Relaxed structures: amorphous Sn68In19Hf13 oxide

A learned potential made each cell by melting and quenching, and DFT then relaxed it at 0 K.

A cell of the glass, with its volume free (Hf5In6O65Sn23), relaxed in r2SCAN+rVV10:
99
Lattice="10.7319 0 0 0 10.7319 0 0 0 10.7319" pbc="T T T"
O 3.339 4.292 0.008
O 1.311 1.971 0.228
O 4.939 6.434 0.192
Sn 3.139 7.33 0.178
Sn 1.962 0.124 0.304
O 8.359 3.478 0.259
O 1.167 6.797 0.334
O 0.305 9.669 0.36
O 3.773 0.567 0.945
O 5.899 4.066 1.05
In 7.72 10.295 1.077
O 6.259 8.564 1.25
O 7.651 6.281 1.434
Sn 10.123 6.806 1.37
O 8.959 8.489 1.37
O 3.421 8.231 1.922
Sn 4.179 4.33 2.038
Sn 7.813 4.359 2.03
Sn 4.607 9.919 2.104
O 9.182 0.405 2.305
O 10.134 5.034 2.266
O 1.425 0.065 2.384
Sn 10.469 9.689 2.393
O 6.302 0.186 2.458
O 2.675 5.68 2.511
O 2.649 3.251 2.751
O 0.261 7.844 2.93
Hf 6.69 7.473 3.012
O 7.782 2.758 3.146
O 5.183 5.994 3.175
O 0.465 2.613 3.495
Hf 1.121 4.618 3.548
O 3.933 0.513 3.576
Sn 2.169 1.501 3.576
O 5.231 3.416 3.58
O 7.642 5.636 3.832
Hf 3.425 7.14 3.79
O 5.064 8.579 3.822
In 9.41 1.722 3.85
In 6.023 1.504 3.981
O 7.852 8.6 4.035
O 2.49 8.86 4.342
O 10.335 9.936 4.606
O 1.62 6.429 4.693
Hf 5.872 4.772 4.926
O 10.253 4.751 4.967
O 7.918 0.699 5.065
Sn 0.712 8.211 5.063
O 2.006 3.857 5.407
In 3.837 10.108 5.409
O 2.15 0.961 5.548
O 4.246 6.077 5.518
Sn 8.688 5.768 5.685
Sn 8.477 9.493 5.68
O 5.248 0.849 5.806
O 7.586 3.931 5.804
O 9.606 7.62 5.837
O 10.124 2.09 5.923
O 6.8 6.403 6.083
O 4.914 3.599 6.255
In 8.105 2.105 6.644
Sn 0.313 3.88 6.612
O 1.44 9.407 6.632
Sn 3.309 4.728 6.778
O 3.92 8.461 6.783
Sn 0.644 0.641 6.876
O 6.822 9.038 6.861
Sn 5.465 7.296 7.202
O 9.54 10.475 7.326
O 9.593 5.244 7.515
O 1.499 5.326 7.509
In 4.808 1.908 7.561
O 6.919 1.019 7.948
O 0.792 2.457 7.958
O 4.636 5.642 8.087
O 3.279 3.241 8.249
O 4.245 10.649 8.205
Sn 2.638 9.155 8.269
O 8.671 2.9 8.488
O 0.087 8.21 8.52
Sn 6.217 9.984 8.613
O 1.237 10.702 8.818
O 2.612 7.157 8.917
Sn 0.674 6.45 9.056
O 5.636 8.096 9.076
O 5.826 2.944 9.201
Sn 9.919 9.793 9.324
Sn 8.91 4.65 9.387
O 7.057 5.597 9.382
O 8.014 8.952 9.499
Sn 1.835 3.24 9.631
O 0.288 4.55 9.749
Sn 7.484 1.91 9.804
Sn 5.193 4.707 9.833
O 9.345 6.491 10.198
O 3.01 9.25 10.246
O 8.987 0.607 10.263
O 6.321 0.311 10.384
Hf 7.133 7.367 10.46

A cell of the glass, with its volume free (Hf4In6O63Sn23), relaxed in r2SCAN+rVV10:
96
Lattice="10.6381 0 0 0 10.6381 0 0 0 10.6381" pbc="T T T"
O 3.011 0.412 0.125
O 2.404 2.958 0.312
O 8.543 0.263 0.516
O 2.112 8.355 0.634
O 0.641 5.756 0.831
O 0.587 0.794 0.923
O 5.616 0.836 0.94
Sn 5.366 2.763 1.022
O 7.432 2.97 1.072
Sn 6.204 7.353 1.121
Sn 2.51 6.523 1.276
O 9.864 8.455 1.295
In 0.806 3.568 1.634
O 6.391 9.223 1.743
Sn 9.564 6.39 1.846
Sn 2.326 0.411 2.059
O 4.403 7.035 2.09
O 4.915 4.238 2.199
In 9.599 10.493 2.23
O 9.555 4.405 2.305
O 4.067 1.73 2.535
O 7.607 6.758 2.503
O 2.204 4.843 2.693
Hf 5.471 0.084 2.933
Sn 8.214 3.065 2.917
O 3.683 9.742 2.852
O 1.674 2.188 3.046
O 9.714 1.79 3.205
O 0.848 10.221 3.25
O 6.921 1.536 3.35
O 2.042 7.414 3.39
Sn 3.544 3.464 3.477
O 10.403 6.555 3.692
O 9.038 9.024 3.84
Sn 3.999 7.74 3.99
Sn 0.392 8.473 4.022
Sn 7.451 7.763 4.312
O 6.026 9.189 4.319
O 7.49 3.989 4.505
Hf 1.331 5.4 4.673
O 5.727 6.693 4.714
Sn 0.511 2.031 4.81
O 3.359 5.869 4.89
O 4.853 0.805 4.971
O 2.196 3.453 5.144
O 4.791 3.475 5.079
O 10.366 4.004 5.118
In 6.576 2.088 5.377
O 8.53 6.747 5.623
O 3.625 8.865 5.591
O 2.039 0.96 5.747
O 10.002 0.86 5.858
O 0.562 8.93 5.944
Sn 8.595 4.635 6.064
Sn 4.917 5.316 6.073
Sn 5.375 9.908 6.244
O 7.225 0.212 6.256
O 1.043 6.399 6.3
Hf 3.543 2.195 6.575
O 8.126 2.738 6.847
Sn 2.169 9.848 6.789
In 9.948 7.546 7.022
O 6.656 4.934 7.081
O 5.456 2.199 7.222
O 6.437 8.483 7.172
O 3.92 0.115 7.432
Sn 8.817 0.629 7.393
O 3.674 4.196 7.375
O 9.394 5.495 7.644
O 4.42 6.568 7.566
In 2.277 6.374 8.016
O 2.681 8.339 8.075
O 9.228 9.318 8.142
Sn 6.657 3.267 8.333
O 2.488 2.248 8.36
Sn 5.795 7.434 8.689
O 1.422 10.321 8.72
O 10.022 1.427 8.834
O 1.276 4.699 8.751
O 7.317 1.253 9.021
O 0.113 7.202 8.987
O 8.259 3.836 9.363
Sn 3.131 3.952 9.359
Hf 10.05 5.076 9.477
Sn 1.29 1.421 9.756
O 5.121 3.363 9.765
O 4.911 8.908 9.819
Sn 2.931 9.323 9.782
O 7.4 8.378 9.975
Sn 9.429 8.355 9.973
O 3.222 5.846 10.14
O 5.962 6.173 10.216
Sn 8.751 2.085 10.304
In 6.604 10.267 10.322
O 10.405 3.23 10.535
O 8.87 6.341 10.6

A cell of the glass, with its volume free (Hf4In8O66Sn23), relaxed in r2SCAN+rVV10:
101
Lattice="10.9605 0 0 0 10.9605 0 0 0 10.9605" pbc="T T T"
O 8.954 4.536 0.021
O 4.116 6.805 0.358
In 1.989 2.708 0.521
O 7.044 6.607 0.484
O 6.946 10.384 0.608
Sn 5.186 2.343 0.668
O 1.41 7.56 0.68
O 10.19 9.938 0.731
Sn 9.909 2.95 0.933
Hf 5.772 8.423 1.013
Sn 7.315 4.729 1.198
O 9.956 7.091 1.22
O 3.465 1.521 1.321
O 2.319 4.78 1.412
O 0.307 1.58 1.549
O 5.35 4.304 1.619
Sn 0.779 6.13 2.011
O 1.871 10.064 1.966
Sn 3.945 5.709 2.137
O 6.219 1.666 2.162
O 10.842 4.314 2.183
O 8.436 3.311 2.356
O 7.444 8.784 2.429
O 5.046 9.869 2.399
Sn 0.069 10.712 2.399
O 5.312 7.126 2.56
Sn 6.857 10.835 2.644
Sn 3.429 0 2.741
O 8.867 0.387 2.925
O 7.89 5.745 2.978
O 2.401 6.958 2.973
Sn 9.031 7.673 2.965
O 10.472 9.024 3.523
Sn 9.487 4.532 3.711
O 10.515 6.343 3.669
O 3.156 1.415 4.021
O 4.15 5.539 4.196
In 6.287 6.596 4.278
O 0.297 0.319 4.386
O 5.877 0.247 4.506
O 10.366 2.892 4.588
O 3.168 9.649 4.597
Sn 9.35 1.175 4.687
Sn 3.078 7.546 4.738
O 8.162 7.646 4.78
O 5.185 3.306 5.22
O 5.036 8.068 5.324
Sn 0 9.311 5.515
In 1.933 1.25 5.585
O 7.991 2.187 5.637
O 1.814 3.449 5.673
O 9.395 4.974 5.716
O 1.27 7.722 5.685
Sn 3.61 4.302 5.792
Sn 4.745 10.056 5.88
O 9.256 10.519 5.86
Sn 6.097 1.754 5.964
O 6.59 5.959 6.209
O 3.275 6.277 6.42
Hf 8.488 6.616 6.511
Hf 10.702 3.487 6.602
O 1.384 10.246 6.705
O 4.014 1.028 6.756
O 9.839 8.274 6.899
O 6.444 10.688 6.887
O 0.37 1.633 7.05
In 5.129 7.198 7.334
Sn 8.364 9.842 7.511
O 0.577 4.911 7.628
In 1.414 6.8 7.586
O 7.286 8.128 7.605
O 4.316 9.184 7.703
O 3.684 3.999 7.836
O 6.129 2.503 7.88
O 9.295 3.215 8.195
Sn 0.863 0.132 8.441
O 8.673 5.954 8.455
Sn 3.977 2.162 8.552
O 5.832 5.96 8.843
O 9.904 10.689 8.774
O 3.06 6.963 8.907
O 7.5 0.187 8.99
Sn 7.709 2.409 9.112
In 5.446 10.232 9.192
O 2.237 1.315 9.255
O 0.218 6.798 9.348
In 10.27 4.89 9.371
Sn 7.433 7.051 9.519
O 1.257 9.389 9.615
In 4.11 5.285 9.678
O 5.054 1.144 9.906
O 6.134 8.462 9.95
O 8.83 8.599 9.879
O 3.778 3.374 10.377
Hf 2.824 8.272 10.431
O 0.363 3.428 10.482
O 6.651 3.361 10.581
Sn 10.7 8.236 10.616
Sn 8.653 10.6 10.576
O 8.846 1.653 10.713
O 4.19 9.528 10.955

A cell of the glass, with its volume free (Hf5In6O67Sn24), relaxed in r2SCAN+rVV10:
102
Lattice="10.8988 0 0 0 10.8988 0 0 0 10.8988" pbc="T T T"
O 0.158 4.947 0.116
Sn 2.257 8.885 0.075
O 3.989 2.392 0.312
Sn 7.301 5.605 0.269
O 2.229 0.074 0.42
Sn 6.078 2.742 0.496
Sn 2.054 4.346 0.533
O 1.773 6.888 0.467
Hf 10.016 3.179 0.755
O 5.683 9.855 0.872
O 10.395 1.082 0.963
O 8.034 2.249 1.071
Sn 10.63 7.048 1.14
O 0.465 9.014 1.109
O 3.758 8.142 1.41
O 8.704 6.33 1.628
O 6.407 4.45 1.695
O 8.234 10.533 1.677
Sn 3.566 1.083 1.799
O 3.455 5.006 1.765
O 1.001 3.239 1.942
O 5.66 1.534 2.118
O 9.405 3.92 2.4
Sn 2.682 6.763 2.431
In 10.323 10.351 2.453
Hf 5.186 9.108 2.618
O 0.712 6.139 2.729
O 6.217 7.341 2.679
O 3.604 10.387 2.887
O 9.765 8.252 2.971
Sn 7.425 0.881 3.1
In 5.241 4.983 3.312
Sn 8.064 7.122 3.393
O 0.952 0.488 3.504
O 3.116 2.137 3.463
O 1.926 8.23 3.65
Sn 1.092 2.491 3.785
O 6.389 10.256 3.894
O 3.752 6.185 4.04
O 9.079 0.113 4.111
O 7.543 2.545 4.272
Sn 8.989 4.093 4.271
Sn 0.198 7.381 4.319
O 7.138 5.426 4.412
O 9.52 6.086 4.557
In 2.295 10.08 4.566
O 4.483 8.82 4.694
O 10.412 2.897 4.905
O 5.014 3.653 4.895
O 7.894 8.058 5.22
O 2.028 3.524 5.288
O 0.187 9.214 5.302
Sn 3.65 2.335 5.633
Sn 6.185 9.215 5.729
In 3.75 7.239 5.82
O 1.073 6.629 5.928
Sn 9.445 10.224 5.941
O 2.84 0.529 6.062
Sn 6.62 3.131 6.054
O 5.437 1.55 6.335
O 8.459 4.139 6.274
Sn 7.458 6.161 6.419
O 5.84 7.369 6.619
O 7.544 10.403 6.627
O 2.509 8.804 6.704
O 10.307 0.797 6.929
In 1.646 4.782 6.941
O 6.13 4.755 7.223
O 3.373 5.911 7.272
O 5.03 9.942 7.265
O 9.827 8.802 7.442
O 3.371 3.272 7.506
Sn 0.79 8.058 7.483
O 7.594 2.068 7.561
Sn 9.546 2.46 7.565
O 10.761 3.988 7.914
Hf 3.115 10.328 7.966
Hf 6.236 0.54 8.076
O 8.569 6.454 8.054
O 0.883 6.305 8.446
O 1.747 0.909 8.579
Hf 4.679 5.229 8.637
O 4.347 0.97 8.753
In 8.657 8.486 9.144
O 1.364 9.311 9.086
Sn 10.089 5.504 9.157
O 6.958 9.74 9.196
Sn 3.01 2.374 9.277
O 9.716 1.954 9.597
O 4.951 6.851 9.578
O 3.138 4.421 9.737
O 3.788 9.275 9.664
O 9.67 10.244 9.939
O 6.649 1.299 10.009
Sn 0.48 0.59 10.112
O 6.03 4.296 10.062
O 9.963 7.253 10.182
Sn 5.593 8.614 10.228
O 8.749 4.466 10.316
O 1.337 2.64 10.413
O 7.257 7.496 10.58
Sn 8.368 0.583 10.798

A cell of the glass, with its volume free (Hf4In6O63Sn23), relaxed in r2SCAN+rVV10:
96
Lattice="10.6326 0 0 0 10.6326 0 0 0 10.6326" pbc="T T T"
O 7.463 0.824 0.196
Sn 1.666 9.493 0.174
O 1.484 3.787 0.271
Sn 2.266 5.73 0.435
O 3.984 9.735 0.446
O 7.33 3.547 0.706
O 8.649 8.745 0.68
Sn 2.874 2.426 0.775
O 2.409 7.726 0.843
In 9.155 2.401 0.937
O 1.585 0.876 0.954
Sn 4.507 7.728 1.037
O 4.643 1.547 1.384
O 4.021 5.835 1.641
O 6.93 6.466 1.777
Sn 8 10.122 1.883
O 9.597 0.743 2.003
O 1.031 6.043 2.063
O 6.07 8.907 2.143
O 1.017 9.328 2.186
O 9.559 3.964 2.268
O 2.716 3.645 2.436
Hf 4.688 10.46 2.61
In 7.564 4.539 2.701
O 3.747 8.553 2.845
Sn 0.835 0.598 2.892
O 6.728 0.575 3.046
Sn 0.769 4.349 3.087
O 5.795 3.748 3.342
Sn 1.933 7.721 3.284
O 2.835 0.808 3.362
Sn 4.169 4.811 3.463
Sn 6.972 7.557 3.547
O 8.448 8.984 3.583
O 0.622 2.446 3.741
O 2.551 5.885 4.121
O 8.126 6.025 4.128
O 5.256 6.522 4.225
O 0.272 7.588 4.302
O 10.441 0.219 4.589
O 4.746 10.568 4.613
Sn 3.699 1.641 5.036
O 8.308 3.58 5.045
O 3.414 3.617 5.051
O 0.212 4.693 5.069
In 6.849 0.211 5.17
Sn 9.944 8.997 5.204
O 2.714 8.393 5.335
O 6.374 8.655 5.264
In 9.901 2.174 5.391
Sn 4.578 7.775 5.703
Sn 9.072 5.397 5.814
O 5.587 1.845 5.889
In 2.032 5.251 6.091
O 8.458 9.845 6.244
O 9.025 7.361 6.278
O 8.138 1.583 6.617
Sn 6.842 3.161 6.586
O 2.92 1.273 6.84
O 0.751 9.652 6.755
O 3.523 6.488 6.958
O 0.905 6.856 7.098
O 0.274 2.326 7.202
O 7.553 4.903 7.2
O 5.977 7.015 7.157
Hf 7.449 8.357 7.211
O 5.074 3.962 7.504
Hf 2.154 8.372 7.455
O 4.19 8.98 7.454
O 2.394 4.103 7.781
O 9.907 4.932 7.809
Sn 1.086 0.638 7.957
Sn 3.713 2.612 8.196
O 6.721 9.979 8.242
Sn 4.924 5.805 8.363
In 8.291 0.756 8.641
Sn 10.278 6.822 8.735
O 7.068 2.683 8.776
O 8.496 7.791 8.796
Hf 0.724 3.704 8.896
O 2.494 10.018 8.953
O 4.887 1.164 9.12
Sn 4.848 9.802 9.142
O 10.196 0.295 9.205
O 2.032 2.009 9.247
Sn 8.105 4.424 9.227
O 0.837 8.321 9.315
O 1.017 5.633 9.529
O 6.515 5.627 9.634
O 9.562 3.038 9.684
O 3.713 6.494 9.755
O 5.805 8.168 10.125
O 4.246 3.4 10.15
O 9.085 5.853 10.292
Sn 5.961 2.249 10.583
Sn 7.602 7.226 10.621

A cell of the glass, with its volume free (Hf5In6O65Sn23), relaxed in r2SCAN+rVV10:
99
Lattice="10.7445 0 0 0 10.7445 0 0 0 10.7445" pbc="T T T"
O 2.24 4.896 0.031
O 10.639 1.695 0.055
O 5.728 4.707 0.214
Hf 7.832 4.941 0.196
O 5.491 1.482 0.349
O 9.622 4.093 0.268
Sn 4.158 5.963 0.317
O 1.512 9.583 0.487
In 9.011 0.196 0.83
O 7.12 9.683 0.895
O 7.827 6.831 1.174
O 2.816 7.317 1.184
O 3.942 10.197 1.153
O 2.88 2.155 1.461
O 0.004 6.97 1.535
O 0.884 3.588 1.877
Sn 4.594 1.256 2.04
O 8.237 1.71 2.007
In 1.613 5.569 2.011
Sn 9.63 3.1 2.175
O 7.901 4.449 2.248
O 3.808 5.111 2.153
Sn 2.708 9.043 2.22
O 0.078 1.24 2.663
O 5.856 7.558 2.763
Sn 6.927 9.312 2.842
O 9.006 9.534 2.861
Sn 7.364 6.165 3.023
O 6.05 0.313 3.173
O 5.441 2.805 3.229
O 1.04 9.341 3.208
Sn 10.427 7.874 3.317
Sn 1.651 2.233 3.351
O 3.186 0.912 3.596
Sn 4.406 4.439 3.914
O 0.993 6.407 3.88
O 3.816 8.956 3.948
O 10.078 3.739 4.023
O 8.793 7.002 4.059
O 2.44 3.857 4.222
In 10.234 0.074 4.272
Sn 6.805 1.832 4.453
O 6.101 5.651 4.49
O 3.564 6.141 4.739
O 6.674 8.769 4.821
O 8.695 1.367 4.88
Sn 4.968 7.599 4.946
O 0.641 1.708 5.283
O 10.299 8.881 5.261
In 3.728 10.647 5.316
O 7.572 3.466 5.542
Sn 1.73 5.419 5.458
O 4.981 3.693 5.701
O 5.649 0.788 5.751
Hf 9.611 3.123 5.867
In 8.343 8.232 5.892
O 1.857 10.092 6.139
O 10.727 4.948 6.429
Sn 6.484 4.939 6.512
O 7.978 6.269 6.576
O 4.684 9.138 6.601
O 3.078 1.508 6.653
O 5.314 6.728 6.827
O 8 10.271 6.764
O 1.861 6.849 6.908
O 2.592 4.331 6.988
Sn 0.937 8.58 7.018
Sn 1.236 1.023 7.245
Sn 4.11 3.011 7.371
O 10.182 1.869 7.505
Sn 6.054 10.561 7.54
O 9.732 7.967 7.593
O 8.862 4.013 7.822
Sn 9.438 5.922 7.931
O 0.222 10.148 8.109
O 5.55 1.647 8.218
O 5.63 4.241 8.158
Sn 4.389 7.863 8.322
Sn 9.021 9.913 8.478
Hf 1.868 5.176 8.69
O 2.391 8.64 8.741
O 7.134 9.009 8.658
O 4.711 9.832 9.036
O 0.722 3.549 9.06
O 3.563 6.204 9.108
O 0.29 6.357 9.176
O 2.102 1.073 9.254
Hf 9.475 2.645 9.352
O 3.542 3.243 9.36
O 8.525 0.779 9.509
O 8.121 6.346 9.467
Sn 5.603 2.942 9.842
O 7.572 3.181 9.955
Sn 2.984 10.21 9.988
O 5.369 7.469 10.224
O 9.363 9.012 10.331
Sn 7.3 8.081 10.426
In 0.461 7.951 10.517
Hf 1.702 2.729 10.654
